Relaxed structures: Fm-3m ThO2(110) on F-43m GaP(110)

1 cell of ThO2(110) on 1 of GaP(110), with [1-10] along [1-10]; the film is strained by −2.8% and −2.8% in the plane and +2.9% along its normal. The learned potential PET-MAD placed the film on the substrate, for up to three pairs of terminations. DFT then relaxed up to 6 Å on each side of the interface, with the rest of the substrate held and the rest of the film rigid, and the same atoms of each slab alone.

The interface (10 Ga, 20 O, 10 P and 10 Th atoms), relaxed in r2SCAN+rVV10:
50
Lattice="3.8427 0 0 0 5.4344 0 0 0 51.2" pbc="T T F"
P 3.837 1.202 6.673
Ga 1.916 2.338 7.273
Ga 3.842 0.001 8.723
P 1.919 4.078 8.808
P 3.842 1.336 10.7
Ga 1.922 2.704 10.737
Ga 0 0 12.636
P 1.921 4.076 12.636
P 0 1.359 14.557
Ga 1.921 2.717 14.557
Ga 0 0 16.479
P 1.921 4.076 16.479
P 0 1.359 18.4
Ga 1.921 2.717 18.4
P 1.921 4.091 20.296
Ga 3.842 0.016 20.351
Ga 1.92 2.728 22.191
P 3.842 1.368 22.307
P 1.92 4.021 24.121
Ga 3.841 5.289 24.165
O 3.841 0.668 25.951
Th 1.92 2.086 26.361
O 3.841 3.254 26.607
O 1.92 0.706 28.265
Th 3.841 4.732 28.322
O 1.919 3.397 28.412
O 3.841 0.672 30.354
Th 1.92 2.047 30.37
O 3.841 3.428 30.374
O 1.92 0.709 32.392
O 1.919 3.379 32.389
Th 3.841 4.761 32.391
O 3.84 0.662 34.423
Th 1.92 2.044 34.425
O 3.841 3.426 34.426
O 1.92 0.709 36.46
O 1.919 3.379 36.457
Th 3.841 4.761 36.459
O 3.84 0.662 38.491
Th 1.92 2.044 38.493
O 3.841 3.426 38.495
O 1.918 0.704 40.522
O 1.919 3.378 40.522
Th 0 4.76 40.511
O 3.841 0.642 42.548
O 0 3.437 42.549
Th 1.921 2.039 42.653
Th 0.004 4.755 44.41
O 1.919 0.627 44.499
O 1.92 3.441 44.503

The strained slab of Fm-3m ThO2(110) alone (20 O and 10 Th atoms), relaxed in r2SCAN+rVV10:
30
Lattice="3.8427 0 0 0 5.4344 0 0 0 32" pbc="T T F"
O 3.838 0.755 6.921
O 3.838 3.379 6.922
Th 1.917 2.067 7.014
Th 3.838 4.784 8.825
O 1.917 0.739 8.894
O 1.917 3.396 8.894
O 3.838 0.692 10.923
Th 1.917 2.068 10.947
O 3.838 3.443 10.921
O 1.916 3.404 12.948
Th 3.838 4.785 12.949
O 1.917 0.733 12.951
O 3.837 0.686 14.982
Th 1.917 2.068 14.983
O 3.839 3.451 14.985
O 1.917 0.733 17.019
O 1.916 3.404 17.016
Th 3.838 4.785 17.017
O 3.837 0.686 19.05
Th 1.917 2.068 19.051
O 3.839 3.451 19.053
O 1.916 0.728 21.081
O 1.916 3.402 21.08
Th 3.84 4.784 21.069
O 3.838 0.666 23.107
O 3.84 3.462 23.107
Th 1.918 2.063 23.211
Th 0.001 4.779 24.969
O 1.917 0.652 25.057
O 1.917 3.466 25.061
